Relaxed point defects in Cu2CdGe4S10 (I-42d)

Each is one defect in a periodic cell, named by the atoms that it adds and removes. Nearby atoms may have rearranged, and its site needn't be the most stable one. Unless it was free, the lattice is the bulk crystal's, which may come from another functional.

One S vacancy (Cd8Cu16Ge32S79, charge -2), relaxed in r2SCAN:
135
Lattice="10.5556 0 0 0 10.5556 0 2.6389 2.6389 26.2705" pbc="T T T"
Cd 0.006 0.017 0.061
Cd 5.301 0.017 0.067
Cd 5.301 5.282 0.062
Cd 10.56 5.305 0.061
S 3.897 3.849 1.539
S 9.12 3.838 1.484
S 1.401 6.802 1.506
S 1.386 1.461 1.552
S 6.684 1.471 1.554
S 6.685 6.739 1.567
S 3.888 9.128 1.551
S 9.15 9.141 1.57
Ge 10.573 2.737 2.736
Ge 5.236 2.608 2.791
Cu 2.649 5.334 2.76
Cu 7.922 5.268 2.821
Ge 5.272 7.931 2.769
Ge 10.567 7.955 2.765
Cu 2.656 10.591 2.838
Cu 7.903 10.582 2.839
S 1.218 4.076 4.044
S 4.032 1.336 4.172
S 9.344 1.344 4.152
S 6.544 3.96 4.16
S 4.02 6.602 4.15
S 9.313 6.595 4.151
S 1.278 9.261 4.169
S 6.522 9.262 4.182
Ge 7.928 2.632 5.336
Ge 7.921 7.92 5.335
Ge 2.292 2.43 5.449
Ge 2.669 7.942 5.399
S 3.848 3.906 6.482
S 6.606 1.315 6.567
S 9.249 3.954 6.566
S 1.321 6.588 6.569
S 6.606 6.591 6.566
S 9.252 9.224 6.568
S 3.853 9.272 6.652
Ge 2.664 5.232 7.741
Ge 2.288 10.745 7.674
Ge 7.913 5.255 7.796
Ge 7.924 10.545 7.794
S 4.029 1.288 8.96
S 9.336 1.276 8.987
S 1.265 3.909 8.962
S 6.521 3.914 8.962
S 4.012 6.587 8.981
S 9.3 6.583 8.985
S 6.544 9.219 8.982
S 1.19 9.095 9.08
Cu 2.645 2.587 10.268
Cu 7.907 2.595 10.273
Cu 2.639 7.854 10.331
Cu 7.9 7.884 10.296
Ge 5.234 10.578 10.343
Ge 5.253 5.246 10.356
Ge 10.568 5.232 10.362
Ge 10.562 10.434 10.398
S 3.87 4.067 11.593
S 9.147 4.057 11.564
S 1.404 6.374 11.63
S 6.668 6.417 11.576
S 3.881 9.349 11.59
S 9.096 9.345 11.647
S 1.39 11.704 11.577
S 6.692 11.703 11.586
Cd 5.306 2.625 13.049
Cd 10.57 2.617 13.05
Cd 5.297 7.917 13.053
Cd 10.56 7.89 13.053
S 6.698 4.017 14.688
S 11.974 4.011 14.682
S 3.876 6.545 14.686
S 9.146 6.535 14.701
S 6.7 9.293 14.691
S 11.97 9.287 14.682
S 3.876 11.822 14.685
S 9.15 11.822 14.695
Ge 2.654 2.646 15.858
Ge 7.93 2.649 15.864
Ge 2.653 7.925 15.858
Ge 7.928 7.923 15.868
Cu 5.305 5.302 15.958
Cu 10.586 5.294 15.96
Cu 5.305 10.58 15.958
Cu 10.585 10.577 15.959
S 3.976 3.905 17.287
S 9.254 3.903 17.295
S 6.602 6.673 17.303
S 11.883 6.675 17.295
S 3.976 9.182 17.288
S 9.255 9.183 17.292
S 6.602 11.955 17.299
S 11.884 11.953 17.297
Ge 2.652 5.286 18.465
Ge 7.927 5.283 18.472
Ge 2.654 10.564 18.466
Ge 7.928 10.565 18.465
S 6.606 3.969 19.709
S 11.888 3.97 19.703
S 3.97 6.597 19.708
S 9.247 6.599 19.707
S 6.609 9.249 19.703
S 11.888 9.25 19.703
S 3.97 11.88 19.705
S 9.247 11.877 19.705
Ge 5.287 5.283 20.947
Ge 10.567 5.282 20.94
Ge 5.288 10.561 20.94
Ge 10.567 10.562 20.94
S 3.96 3.9 22.124
S 9.24 3.901 22.119
S 6.614 6.67 22.121
S 11.893 6.669 22.117
S 3.965 9.179 22.122
S 9.237 9.18 22.115
S 6.612 11.946 22.121
S 11.893 11.949 22.116
Cu 2.654 5.292 23.432
Cu 7.932 5.29 23.431
Cu 2.654 10.57 23.429
Cu 7.933 10.569 23.431
Ge 10.568 2.646 23.543
Ge 10.568 7.929 23.54
Ge 5.292 2.65 23.55
Ge 5.293 7.926 23.551
S 6.508 4.031 24.727
S 11.779 4.03 24.719
S 4.073 6.549 24.73
S 9.36 6.544 24.719
S 6.512 9.307 24.726
S 11.777 9.316 24.716
S 4.074 11.823 24.726
S 9.355 11.822 24.725

One S vacancy (Cd8Cu16Ge32S79, charge -1, atomic moments summing to 0.7 μB), relaxed in r2SCAN:
135
Lattice="10.5556 0 0 0 10.5556 0 2.6389 2.6389 26.2705" pbc="T T T"
Cd 0.007 0.008 0.037
Cd 5.281 5.266 0.043
Cd 10.551 5.28 0.041
Cd 5.289 10.557 0.047
S 9.147 3.825 1.543
S 1.397 1.423 1.57
S 6.671 1.436 1.582
S 3.891 3.827 1.566
S 1.39 6.714 1.58
S 6.671 6.715 1.567
S 3.885 9.102 1.554
S 9.167 9.119 1.57
Ge 5.243 2.601 2.799
Ge 10.578 2.67 2.759
Cu 2.628 5.257 2.833
Cu 7.915 5.266 2.826
Ge 5.272 7.911 2.767
Ge 10.561 7.931 2.778
Cu 2.664 10.554 2.847
Cu 7.92 10.553 2.84
S 1.251 3.96 4.142
S 4.023 1.302 4.197
S 9.338 1.308 4.177
S 6.538 3.954 4.167
S 4.022 6.586 4.173
S 9.303 6.587 4.167
S 6.527 9.242 4.176
S 1.265 9.254 4.185
Ge 7.924 2.624 5.338
Ge 7.911 7.909 5.348
Ge 2.657 7.929 5.382
Ge 2.423 2.415 5.515
S 3.886 3.913 6.517
S 6.606 1.312 6.57
S 9.233 3.959 6.564
S 1.319 6.585 6.568
S 6.589 6.586 6.57
S 9.236 9.221 6.576
S 3.879 9.259 6.63
Ge 2.412 10.754 7.626
Ge 2.654 5.244 7.76
Ge 7.905 5.263 7.799
Ge 7.919 10.549 7.802
S 4.02 1.318 8.939
S 9.335 1.31 8.961
S 1.263 3.918 8.962
S 6.523 3.926 8.972
S 4.014 6.594 8.968
S 9.293 6.595 8.975
S 1.231 9.201 8.995
S 6.532 9.22 8.975
Cu 2.646 2.599 10.269
Cu 7.912 2.602 10.272
Cu 2.608 7.907 10.276
Cu 7.897 7.895 10.29
Ge 5.233 10.577 10.337
Ge 10.55 5.246 10.356
Ge 5.263 5.265 10.368
Ge 10.566 10.496 10.373
S 1.39 1.172 11.576
S 6.668 1.169 11.566
S 3.87 4.079 11.58
S 9.152 4.063 11.567
S 1.383 6.446 11.568
S 6.666 6.445 11.581
S 3.876 9.354 11.569
S 9.127 9.359 11.597
Cd 5.293 2.638 13.075
Cd 10.566 2.628 13.082
Cd 5.285 7.929 13.081
Cd 10.549 7.915 13.081
S 6.702 4.026 14.684
S 11.978 4.025 14.681
S 3.87 6.543 14.685
S 9.142 6.537 14.691
S 6.704 9.305 14.685
S 11.976 9.3 14.681
S 3.869 11.822 14.686
S 9.143 11.818 14.689
Ge 7.927 2.65 15.866
Ge 2.65 2.65 15.863
Ge 2.65 7.927 15.863
Ge 7.926 7.927 15.866
Cu 5.304 5.305 15.959
Cu 10.582 5.301 15.96
Cu 5.304 10.583 15.959
Cu 10.582 10.581 15.96
S 3.975 3.905 17.286
S 9.252 3.905 17.29
S 6.603 6.679 17.299
S 11.881 6.679 17.296
S 3.975 9.183 17.286
S 9.253 9.181 17.289
S 6.602 11.958 17.299
S 11.881 11.959 17.296
Ge 2.65 5.287 18.466
Ge 7.926 5.285 18.47
Ge 2.65 10.565 18.466
Ge 7.926 10.563 18.468
S 6.605 3.97 19.706
S 11.885 3.973 19.704
S 3.969 6.595 19.71
S 9.246 6.596 19.71
S 6.605 9.249 19.705
S 11.885 9.25 19.703
S 3.968 11.874 19.708
S 9.245 11.873 19.709
Ge 5.287 5.281 20.948
Ge 10.564 5.281 20.945
Ge 5.285 10.559 20.946
Ge 10.564 10.559 20.944
S 3.957 3.895 22.125
S 9.234 3.895 22.122
S 6.615 6.669 22.124
S 11.892 6.669 22.123
S 3.957 9.173 22.126
S 9.235 9.174 22.123
S 6.614 11.945 22.124
S 11.893 11.947 22.121
Cu 2.652 5.289 23.434
Cu 7.93 5.288 23.434
Cu 2.652 10.568 23.434
Cu 7.93 10.565 23.435
Ge 5.29 2.645 23.545
Ge 10.565 2.644 23.542
Ge 5.29 7.923 23.545
Ge 10.565 7.924 23.543
S 6.501 4.028 24.731
S 11.773 4.031 24.727
S 4.079 6.54 24.734
S 9.362 6.534 24.731
S 6.501 9.306 24.733
S 11.775 9.312 24.728
S 4.081 11.814 24.733
S 9.359 11.814 24.731
